Relaxed structures: amorphous Al0.5In0.5O0.91N0.39 on GaN

The learned potential PET-MAD made the insulator by melting and quenching. DFT then relaxed each cell, the stacks only partly.

A periodic stack with two interfaces, and hydrogen caps where the channel is cut (Al28Ga120H18In28N144O57), relaxed in r2SCAN:
395
Lattice="9.5674 5.5237 0 -9.5674 5.5237 0 0 0 47.04" pbc="T T T"
Ga -1.565 2.783 0.035
Ga -4.746 8.234 0.006
Ga -1.525 8.219 -0.004
Ga -6.355 5.513 0.058
Ga -3.161 5.511 0.05
Ga 4.785 8.256 0.171
Ga 6.416 5.489 0.301
N 0.022 1.868 0.646
N -7.976 4.613 0.596
N 1.608 4.564 0.599
N 4.776 4.59 0.566
N 0.068 7.327 0.645
N -1.564 10.076 0.638
N -4.759 4.601 0.698
N -1.569 4.621 0.669
N -6.338 7.345 0.67
N 3.178 7.328 0.65
N 6.415 7.338 0.677
N -3.155 7.35 0.656
Ga 0.013 1.845 2.575
Ga 3.185 1.84 2.596
Ga -3.179 1.852 2.648
Ga -4.783 4.617 2.628
Ga -1.586 4.612 2.607
Ga 1.591 4.592 2.557
Ga 4.761 4.595 2.601
Ga -3.183 7.363 2.597
Ga 0.018 7.356 2.581
Ga 3.169 7.356 2.588
Ga -1.568 10.11 2.614
Ga 1.592 10.124 2.558
N 0 0 3.237
N -4.784 2.762 3.237
N -1.595 2.762 3.237
N 1.595 2.762 3.237
N 4.784 2.762 3.237
N -6.378 5.524 3.237
N -3.189 5.524 3.237
N 0 5.524 3.237
N 3.189 5.524 3.237
N 6.378 5.524 3.237
N -1.595 8.286 3.237
N 1.595 8.286 3.237
Ga 0 0 5.194
Ga -4.784 2.762 5.194
Ga -1.595 2.762 5.194
Ga 1.595 2.762 5.194
Ga 4.784 2.762 5.194
Ga -6.378 5.524 5.194
Ga -3.189 5.524 5.194
Ga 0 5.524 5.194
Ga 3.189 5.524 5.194
Ga 6.378 5.524 5.194
Ga -1.595 8.286 5.194
Ga 1.595 8.286 5.194
N -3.189 1.841 5.835
N 0 1.841 5.835
N 3.189 1.841 5.835
N -7.973 4.603 5.835
N -4.784 4.603 5.835
N -1.595 4.603 5.835
N 1.595 4.603 5.835
N 4.784 4.603 5.835
N 7.973 4.603 5.835
N -3.189 7.365 5.835
N 0 7.365 5.835
N 3.189 7.365 5.835
Ga -3.189 1.841 7.791
Ga 0 1.841 7.791
Ga 3.189 1.841 7.791
Ga -7.973 4.603 7.791
Ga -4.784 4.603 7.791
Ga -1.595 4.603 7.791
Ga 1.595 4.603 7.791
Ga 4.784 4.603 7.791
Ga 7.973 4.603 7.791
Ga -3.189 7.365 7.791
Ga 0 7.365 7.791
Ga 3.189 7.365 7.791
N 0 0 8.432
N -4.784 2.762 8.432
N -1.595 2.762 8.432
N 1.595 2.762 8.432
N 4.784 2.762 8.432
N -6.378 5.524 8.432
N -3.189 5.524 8.432
N 0 5.524 8.432
N 3.189 5.524 8.432
N 6.378 5.524 8.432
N -1.595 8.286 8.432
N 1.595 8.286 8.432
Ga 0 0 10.389
Ga -4.784 2.762 10.389
Ga -1.595 2.762 10.389
Ga 1.595 2.762 10.389
Ga 4.784 2.762 10.389
Ga -6.378 5.524 10.389
Ga -3.189 5.524 10.389
Ga 0 5.524 10.389
Ga 3.189 5.524 10.389
Ga 6.378 5.524 10.389
Ga -1.595 8.286 10.389
Ga 1.595 8.286 10.389
N -3.189 1.841 11.029
N 0 1.841 11.029
N 3.189 1.841 11.029
N -7.973 4.603 11.029
N -4.784 4.603 11.029
N -1.595 4.603 11.029
N 1.595 4.603 11.029
N 4.784 4.603 11.029
N 7.973 4.603 11.029
N -3.189 7.365 11.029
N 0 7.365 11.029
N 3.189 7.365 11.029
H -3.189 1.841 12.049
H 0 1.841 12.049
H 3.189 1.841 12.049
H -7.973 4.603 12.049
H -1.595 4.603 12.049
H 4.784 4.603 12.049
H -3.189 7.365 12.049
H 0 7.365 12.049
H 3.189 7.365 12.049
H -3.189 1.841 16.009
H 0 1.841 16.009
H 3.189 1.841 16.009
H -7.973 4.603 16.009
H -1.595 4.603 16.009
H 4.784 4.603 16.009
H -3.189 7.365 16.009
H 0 7.365 16.009
H 3.189 7.365 16.009
N -3.189 1.841 17.029
N 0 1.841 17.029
N 3.189 1.841 17.029
N -7.973 4.603 17.029
N -4.784 4.603 17.029
N -1.595 4.603 17.029
N 1.595 4.603 17.029
N 4.784 4.603 17.029
N 7.973 4.603 17.029
N -3.189 7.365 17.029
N 0 7.365 17.029
N 3.189 7.365 17.029
Ga 0 0 17.669
Ga -4.784 2.762 17.669
Ga -1.595 2.762 17.669
Ga 1.595 2.762 17.669
Ga 4.784 2.762 17.669
Ga -6.378 5.524 17.669
Ga -3.189 5.524 17.669
Ga 0 5.524 17.669
Ga 3.189 5.524 17.669
Ga 6.378 5.524 17.669
Ga -1.595 8.286 17.669
Ga 1.595 8.286 17.669
N 0 0 19.626
N -4.784 2.762 19.626
N -1.595 2.762 19.626
N 1.595 2.762 19.626
N 4.784 2.762 19.626
N -6.378 5.524 19.626
N -3.189 5.524 19.626
N 0 5.524 19.626
N 3.189 5.524 19.626
N 6.378 5.524 19.626
N -1.595 8.286 19.626
N 1.595 8.286 19.626
Ga -3.189 1.841 20.266
Ga 0 1.841 20.266
Ga 3.189 1.841 20.266
Ga -7.973 4.603 20.266
Ga -4.784 4.603 20.266
Ga -1.595 4.603 20.266
Ga 1.595 4.603 20.266
Ga 4.784 4.603 20.266
Ga 7.973 4.603 20.266
Ga -3.189 7.365 20.266
Ga 0 7.365 20.266
Ga 3.189 7.365 20.266
N -3.189 1.841 22.223
N 0 1.841 22.223
N 3.189 1.841 22.223
N -7.973 4.603 22.223
N -4.784 4.603 22.223
N -1.595 4.603 22.223
N 1.595 4.603 22.223
N 4.784 4.603 22.223
N 7.973 4.603 22.223
N -3.189 7.365 22.223
N 0 7.365 22.223
N 3.189 7.365 22.223
Ga 0 0 22.863
Ga -4.784 2.762 22.863
Ga -1.595 2.762 22.863
Ga 1.595 2.762 22.863
Ga 4.784 2.762 22.863
Ga -6.378 5.524 22.863
Ga -3.189 5.524 22.863
Ga 0 5.524 22.863
Ga 3.189 5.524 22.863
Ga 6.378 5.524 22.863
Ga -1.595 8.286 22.863
Ga 1.595 8.286 22.863
N 0 0 24.82
N -4.784 2.762 24.82
N -1.595 2.762 24.82
N 1.595 2.762 24.82
N 4.784 2.762 24.82
N -6.378 5.524 24.82
N -3.189 5.524 24.82
N 0 5.524 24.82
N 3.189 5.524 24.82
N 6.378 5.524 24.82
N -1.595 8.286 24.82
N 1.595 8.286 24.82
Ga 0.001 1.851 25.445
Ga 4.783 4.605 25.442
Ga 3.189 1.841 25.456
Ga -3.188 1.852 25.484
Ga -4.775 4.608 25.487
Ga -1.606 4.616 25.481
Ga 1.584 4.612 25.451
Ga -3.18 7.357 25.519
Ga -0.014 7.371 25.488
Ga 3.186 7.372 25.459
Ga -1.605 10.112 25.463
Ga 1.596 10.12 25.456
N 3.173 1.843 27.409
N 0.013 1.882 27.381
N -4.811 4.603 27.428
N 1.564 4.64 27.389
N 4.76 4.626 27.369
N 7.926 4.598 27.388
N -1.635 4.65 27.406
N -0.045 7.394 27.433
N 3.163 7.381 27.413
N 1.569 10.111 27.405
N -3.191 1.892 27.467
N -3.198 7.355 27.476
Ga 9.525 5.533 27.928
Ga -1.57 2.842 28.038
Ga 1.61 2.801 27.992
Ga 4.78 2.768 28.015
Ga -6.41 5.521 28.021
Ga 3.168 5.536 27.969
Ga 6.348 5.537 28.014
Ga -0.051 5.567 28.071
Ga 1.547 8.277 28.051
Ga 4.749 8.3 28.069
Ga -3.226 5.505 28.242
Ga -1.63 8.309 28.215
O 9.453 5.569 29.737
O 4.61 3.067 29.814
O -1.181 2.869 29.873
O 1.761 3.128 29.897
O -6.444 5.398 29.871
O -0.131 5.417 29.893
O 3.156 5.599 29.876
O 6.303 5.616 29.851
O 1.527 7.975 29.94
O 4.333 8.34 29.946
N -3.443 5.247 30.09
N -1.593 8.309 30.116
Al 0.201 3.829 30.531
Al 3.288 3.933 30.584
Al -5.035 4.54 30.611
Al 3.05 7.245 30.595
In -1.698 1.025 30.796
In -8.128 5.944 31.037
Al 0.056 8.346 30.975
In 6.247 3.798 31.086
In -2.13 6.384 31.256
O 0.741 9.664 31.949
O 4.042 4.089 32.169
N -0.267 1.518 32.26
N 0.578 4.037 32.325
O -5.477 4.431 32.303
O -0.293 7.147 32.266
O 2.39 1.53 32.448
O -3.365 7.723 32.449
O 6.831 5.364 32.508
N 2.992 7.08 32.468
In 1.25 5.897 32.903
In -5.287 7.555 33.112
In -1.357 3.443 33.179
Al 1.169 2.558 33.325
In 5.028 6.336 33.293
In 2.363 9.078 33.321
O -2.227 5.428 33.45
In 8.826 5.488 33.548
N -3.117 2.534 34.035
In -4.268 4.344 34.066
O 2.628 2.883 34.499
Al -1.419 6.583 34.622
N 1.1 10.296 34.601
O -0.068 2.593 34.754
O 0.175 5.769 34.846
N -5.192 6.122 34.766
O 3.697 8.728 34.931
O -1.271 8.319 35.105
N 4.619 5.412 35.228
In -7.25 6.292 35.492
Al 3.555 3.897 35.599
N 8.105 5.494 35.697
Al -0.168 9.566 35.72
In -1.867 2.115 35.853
In 6.44 4.277 36.003
O -2.466 6.166 36.118
O 4.909 2.838 36.189
Al -4.218 6.616 36.215
In 3.785 7.141 36.17
Al 0.967 5.551 36.414
O 1.631 7.175 36.556
O 2.351 4.467 36.706
O 0.578 9.586 37.334
N 1.68 1.396 37.521
N -2.426 3.488 37.53
Al -1.81 5.32 37.579
O -4.729 5.715 37.649
N -0.02 5.151 37.89
Al 1.686 8.294 37.902
N 3.577 8.089 38.101
O -2.913 9.253 38.139
Al -9.117 5.635 38.167
In 1.74 3.501 38.596
In -4.346 3.812 38.637
O 8.375 6.144 38.676
In -6.33 6.242 38.861
O -2.22 6.466 38.969
Al 6.955 5.176 39.127
In -1.534 2.67 39.31
O 5.534 6.144 39.299
Al 3.852 6.692 39.334
Al 0.55 6.028 39.4
O 0.84 7.798 39.41
N 2.376 5.48 39.494
Al -2.645 8.105 39.475
O -8.212 5.099 39.61
O 3.207 2.422 40.061
N 0.342 2.825 40.308
O -5.313 5.225 40.367
O -1.992 9.57 40.398
N -3.132 3.509 40.498
O -0.399 5.494 40.835
O 3.743 7.72 40.82
O -3.596 7.527 40.9
In -2.615 5.555 41.007
In 0.924 0.998 41.131
In 1.659 8.748 41.121
Al 4.349 2.598 41.392
In 2.676 5.346 41.541
Al -4.358 2.751 41.723
Al -0.051 3.987 41.694
Al -5.8 5.299 42.045
O -0.953 0.556 42.055
Al -1.455 9.891 42.066
N 4.183 4.179 42.213
N -7.587 5.082 42.255
O -0.141 8.786 42.456
O 1.898 7.039 42.577
O 1.279 4.337 42.773
O -5.534 6.95 42.79
O -1.264 3.507 42.893
Al 5.466 5.136 42.876
O 5.33 6.867 42.903
N -4.932 3.996 42.952
O -1.893 6.112 43.126
N 6.903 4.281 43.402
In -1.156 1.56 43.901
In 0.113 7.179 43.86
In -2.979 7.833 43.938
In 3.398 7.514 44.046
In 1.122 10.127 44.093
Al -1.661 4.606 44.294
Al 1.664 4.37 44.475
Al -6.129 7.313 44.477
Al -4.7 4.466 44.657
N 1.62 8.293 45.037
N -0.237 0.186 45.121
N 1.98 2.701 45.073
O 0.03 5.188 45.072
O 2.921 5.554 45.077
O -3.187 5.236 45.212
O -6.056 5.593 45.197
O -4.661 7.995 45.209
O -1.741 3.029 45.28
O -1.413 7.73 45.294
O -4.839 2.886 45.415
Ga -0.009 0.056 46.939
Ga 1.644 2.693 46.921
Ga 1.613 8.287 46.921
Ga 0.022 5.5 47.029
Ga 3.155 5.52 46.955

A periodic stack with two interfaces, and hydrogen caps where the channel is cut (Al28Ga120H18In28N144O57), relaxed in r2SCAN:
395
Lattice="9.5674 5.5237 0 -9.5674 5.5237 0 0 0 47.9062" pbc="T T T"
Ga -4.821 2.821 0.014
Ga -1.614 2.805 0.036
Ga -6.408 5.501 0.034
Ga 6.367 5.528 0.046
Ga -3.193 5.559 0.001
Ga -1.568 8.336 0.058
Ga 1.591 8.253 0.062
Ga -0.025 0.046 0.164
N 1.624 4.597 0.545
N -3.211 1.872 0.624
N 0.019 1.909 0.613
N -1.578 4.635 0.633
N 3.197 7.346 0.615
N -6.364 7.354 0.598
N -3.171 7.411 0.645
N -4.803 4.636 0.683
N 4.785 4.615 0.656
N 7.962 4.643 0.708
N -0.008 7.352 0.655
N 1.568 10.123 0.683
Ga 1.602 4.6 2.527
Ga -3.194 1.846 2.587
Ga 3.191 1.845 2.557
Ga 0.01 1.865 2.582
Ga -7.97 4.6 2.621
Ga -4.786 4.61 2.606
Ga -1.59 4.614 2.581
Ga 4.777 4.602 2.582
Ga 7.965 4.605 2.633
Ga -3.194 7.374 2.58
Ga -0.004 7.357 2.597
Ga 3.194 7.352 2.575
N 0 0 3.237
N -4.784 2.762 3.237
N -1.595 2.762 3.237
N 1.595 2.762 3.237
N 4.784 2.762 3.237
N -6.378 5.524 3.237
N -3.189 5.524 3.237
N 0 5.524 3.237
N 3.189 5.524 3.237
N 6.378 5.524 3.237
N -1.595 8.286 3.237
N 1.595 8.286 3.237
Ga 0 0 5.194
Ga -4.784 2.762 5.194
Ga -1.595 2.762 5.194
Ga 1.595 2.762 5.194
Ga 4.784 2.762 5.194
Ga -6.378 5.524 5.194
Ga -3.189 5.524 5.194
Ga 0 5.524 5.194
Ga 3.189 5.524 5.194
Ga 6.378 5.524 5.194
Ga -1.595 8.286 5.194
Ga 1.595 8.286 5.194
N -3.189 1.841 5.835
N 0 1.841 5.835
N 3.189 1.841 5.835
N -7.973 4.603 5.835
N -4.784 4.603 5.835
N -1.595 4.603 5.835
N 1.595 4.603 5.835
N 4.784 4.603 5.835
N 7.973 4.603 5.835
N -3.189 7.365 5.835
N 0 7.365 5.835
N 3.189 7.365 5.835
Ga -3.189 1.841 7.791
Ga 0 1.841 7.791
Ga 3.189 1.841 7.791
Ga -7.973 4.603 7.791
Ga -4.784 4.603 7.791
Ga -1.595 4.603 7.791
Ga 1.595 4.603 7.791
Ga 4.784 4.603 7.791
Ga 7.973 4.603 7.791
Ga -3.189 7.365 7.791
Ga 0 7.365 7.791
Ga 3.189 7.365 7.791
N 0 0 8.432
N -4.784 2.762 8.432
N -1.595 2.762 8.432
N 1.595 2.762 8.432
N 4.784 2.762 8.432
N -6.378 5.524 8.432
N -3.189 5.524 8.432
N 0 5.524 8.432
N 3.189 5.524 8.432
N 6.378 5.524 8.432
N -1.595 8.286 8.432
N 1.595 8.286 8.432
Ga 0 0 10.389
Ga -4.784 2.762 10.389
Ga -1.595 2.762 10.389
Ga 1.595 2.762 10.389
Ga 4.784 2.762 10.389
Ga -6.378 5.524 10.389
Ga -3.189 5.524 10.389
Ga 0 5.524 10.389
Ga 3.189 5.524 10.389
Ga 6.378 5.524 10.389
Ga -1.595 8.286 10.389
Ga 1.595 8.286 10.389
N -3.189 1.841 11.029
N 0 1.841 11.029
N 3.189 1.841 11.029
N -7.973 4.603 11.029
N -4.784 4.603 11.029
N -1.595 4.603 11.029
N 1.595 4.603 11.029
N 4.784 4.603 11.029
N 7.973 4.603 11.029
N -3.189 7.365 11.029
N 0 7.365 11.029
N 3.189 7.365 11.029
H -3.189 1.841 12.049
H 0 1.841 12.049
H 3.189 1.841 12.049
H -7.973 4.603 12.049
H -1.595 4.603 12.049
H 4.784 4.603 12.049
H -3.189 7.365 12.049
H 0 7.365 12.049
H 3.189 7.365 12.049
H -3.189 1.841 16.009
H 0 1.841 16.009
H 3.189 1.841 16.009
H -7.973 4.603 16.009
H -1.595 4.603 16.009
H 4.784 4.603 16.009
H -3.189 7.365 16.009
H 0 7.365 16.009
H 3.189 7.365 16.009
N -3.189 1.841 17.029
N 0 1.841 17.029
N 3.189 1.841 17.029
N -7.973 4.603 17.029
N -4.784 4.603 17.029
N -1.595 4.603 17.029
N 1.595 4.603 17.029
N 4.784 4.603 17.029
N 7.973 4.603 17.029
N -3.189 7.365 17.029
N 0 7.365 17.029
N 3.189 7.365 17.029
Ga 0 0 17.669
Ga -4.784 2.762 17.669
Ga -1.595 2.762 17.669
Ga 1.595 2.762 17.669
Ga 4.784 2.762 17.669
Ga -6.378 5.524 17.669
Ga -3.189 5.524 17.669
Ga 0 5.524 17.669
Ga 3.189 5.524 17.669
Ga 6.378 5.524 17.669
Ga -1.595 8.286 17.669
Ga 1.595 8.286 17.669
N 0 0 19.626
N -4.784 2.762 19.626
N -1.595 2.762 19.626
N 1.595 2.762 19.626
N 4.784 2.762 19.626
N -6.378 5.524 19.626
N -3.189 5.524 19.626
N 0 5.524 19.626
N 3.189 5.524 19.626
N 6.378 5.524 19.626
N -1.595 8.286 19.626
N 1.595 8.286 19.626
Ga -3.189 1.841 20.266
Ga 0 1.841 20.266
Ga 3.189 1.841 20.266
Ga -7.973 4.603 20.266
Ga -4.784 4.603 20.266
Ga -1.595 4.603 20.266
Ga 1.595 4.603 20.266
Ga 4.784 4.603 20.266
Ga 7.973 4.603 20.266
Ga -3.189 7.365 20.266
Ga 0 7.365 20.266
Ga 3.189 7.365 20.266
N -3.189 1.841 22.223
N 0 1.841 22.223
N 3.189 1.841 22.223
N -7.973 4.603 22.223
N -4.784 4.603 22.223
N -1.595 4.603 22.223
N 1.595 4.603 22.223
N 4.784 4.603 22.223
N 7.973 4.603 22.223
N -3.189 7.365 22.223
N 0 7.365 22.223
N 3.189 7.365 22.223
Ga 0 0 22.863
Ga -4.784 2.762 22.863
Ga -1.595 2.762 22.863
Ga 1.595 2.762 22.863
Ga 4.784 2.762 22.863
Ga -6.378 5.524 22.863
Ga -3.189 5.524 22.863
Ga 0 5.524 22.863
Ga 3.189 5.524 22.863
Ga 6.378 5.524 22.863
Ga -1.595 8.286 22.863
Ga 1.595 8.286 22.863
N 0 0 24.82
N -4.784 2.762 24.82
N -1.595 2.762 24.82
N 1.595 2.762 24.82
N 4.784 2.762 24.82
N -6.378 5.524 24.82
N -3.189 5.524 24.82
N 0 5.524 24.82
N 3.189 5.524 24.82
N 6.378 5.524 24.82
N -1.595 8.286 24.82
N 1.595 8.286 24.82
Ga 0.002 1.845 25.45
Ga -4.792 4.585 25.448
Ga -1.578 4.602 25.43
Ga -3.182 7.371 25.417
Ga -3.186 1.84 25.49
Ga 3.177 1.841 25.462
Ga 1.596 4.6 25.463
Ga 4.781 4.603 25.461
Ga 0.005 7.368 25.496
Ga 3.183 7.381 25.504
Ga -1.597 10.122 25.458
Ga 1.585 10.116 25.499
N -3.18 7.351 27.336
N 0.01 1.858 27.372
N -4.802 4.537 27.39
N -1.539 4.609 27.359
N 1.608 4.593 27.412
N 4.757 4.569 27.425
N -6.417 7.341 27.437
N -1.605 10.082 27.387
N 6.404 7.339 27.469
N 0.011 7.36 27.486
N 3.165 7.394 27.486
N 1.561 10.109 27.494
Ga -3.162 5.491 27.87
Ga -0.054 0.031 28.049
Ga -1.55 2.779 28.029
Ga -6.386 5.483 28.016
Ga 3.177 5.523 28.024
Ga -4.791 8.22 27.963
Ga 1.562 2.762 28.09
Ga 0.026 5.512 28.065
Ga 6.389 5.458 28.079
Ga 4.803 8.243 28.146
Ga -1.61 8.253 28.054
Ga 1.556 8.3 28.26
O -3.274 5.379 29.663
O -0.337 0.26 29.797
O -1.397 3.159 29.841
O -4.563 7.865 29.808
O 1.322 2.944 29.928
O -6.176 5.514 29.885
O 0.363 5.463 29.949
O 3.201 5.766 29.913
O -1.82 8.233 29.934
N 6.244 5.21 29.978
O 4.964 7.938 30.049
N 1.479 8.186 30.275
Al -4.63 6.17 30.454
Al -3.338 8.95 30.545
Al 4.796 6.195 30.639
Al 1.712 6.335 30.731
Al -0.119 3.913 30.817
Al 7.86 5.873 30.816
In -3.04 3.682 31.043
Al 1.993 2.293 31.406
In -7.097 4.317 31.384
In -0.329 8.424 31.441
O -2.403 1.672 31.812
O 3.369 3.009 32.004
N -4.171 5.314 32.04
O -7.844 6.182 32.011
O -1.235 10.237 32.048
O -1.225 4.83 32.094
O -3.549 8.602 32.249
O 0.591 3.063 32.371
N 4.66 5.699 32.43
O 1.569 6.055 32.477
In -2.644 6.574 32.762
Al 4.535 3.813 32.927
Al 6.179 6.549 33.133
N 2.873 9.07 33.309
N -1.074 7.891 33.381
In 3.315 6.991 33.529
In 0.645 1.328 33.664
In 0.186 4.94 33.706
In -4.653 4.238 33.777
Al -1.489 9.748 33.792
N -3.997 2.342 34.214
O 6.917 5.461 34.254
O 0.022 10.528 34.402
O 4.304 3.396 34.67
O -2.523 5.989 34.82
O -5.354 5.763 34.986
In -7.304 4.79 35.056
Al -1.326 7.284 35.17
O 3.054 6.051 35.403
N 1.809 1.444 35.469
O 0.026 3.755 35.473
O 0.111 6.277 35.523
Al -5.903 7.411 35.815
Al 4.017 4.664 35.917
In 6.483 7.053 35.954
N -1.861 8.774 36.068
Al 0.463 2.293 36.427
In 1.747 7.339 36.547
In -3.514 5.313 36.585
In -0.353 10.18 36.622
O 5.481 5.213 36.745
N 1.587 9.346 36.741
N -1.057 1.232 36.813
O -4.177 3.226 36.917
O 3.314 3.437 36.949
Al 0.014 4.907 36.964
O -4.928 6.721 37.224
Al 6.509 3.862 37.33
N -1.658 5.196 37.741
O 0.806 3.236 37.903
N 1.263 5.944 38.031
Al 2.502 3.383 38.513
Al -4.58 3.175 38.625
O 7.571 4.745 38.611
O -3.659 8.327 38.703
In -1.474 1.337 38.906
O -4.242 4.943 39.1
Al -4.781 6.827 39.066
Al -2.442 4.502 39.25
O 3.624 7.714 39.176
O 2.999 1.836 39.313
O -2.968 2.757 39.336
Al 2.58 6.178 39.364
In -0.272 6.493 39.468
O 1.752 9.963 39.616
O 3.063 4.541 39.728
Al -2.559 9.127 39.851
In -8.145 6.266 40.212
O -1.36 8.012 40.411
Al 2.441 8.621 40.434
O 1.582 7.063 40.533
N -0.388 1.583 40.694
N -1.421 5.058 40.666
O 6.069 4.385 41.089
N -4.404 6.87 41.079
In -0.534 3.453 41.71
In 4.324 3.222 41.794
In -2.296 6.692 41.826
N 3.28 9.071 41.96
In -5.04 5.142 42.316
In 6.696 5.55 42.638
In 3.423 7.415 43.182
N 3.548 3.664 43.638
N -0.138 3.701 43.688
N 5.06 6.283 43.733
O 1.67 6.512 43.67
O -3.878 4.054 43.82
N -1.685 6.693 43.769
O 8.063 6.284 44.041
O 6.647 4.007 44.059
O -5.446 6.237 44.119
O 0.187 9.607 44.219
In 1.758 4.634 44.646
In 0.112 7.486 44.672
In -1.716 4.773 44.803
In -0.007 1.961 44.94
Al 3.451 2.226 44.894
Al 4.898 4.665 44.994
In -3.383 1.97 45.058
In -3.11 7.519 45.115
Al -1.474 10.192 45.094
Al -4.829 4.796 45.281
Al 1.334 10 45.548
N 1.813 2.609 45.792
O 3.448 5.403 45.94
O -1.674 2.807 46.047
N 4.799 2.949 45.953
O 0.056 5.587 45.966
O -4.819 3.094 46.081
O -6.607 5.136 46.054
O 6.447 5.507 46.09
N -3.32 5.57 46.057
O 1.472 8.362 46.142
O -1.484 8.595 46.116
O 9.542 5.529 46.188
Ga 1.658 2.752 47.725
Ga 4.8 2.792 47.831
Ga 0.02 5.533 47.839
Ga 3.236 5.513 47.778
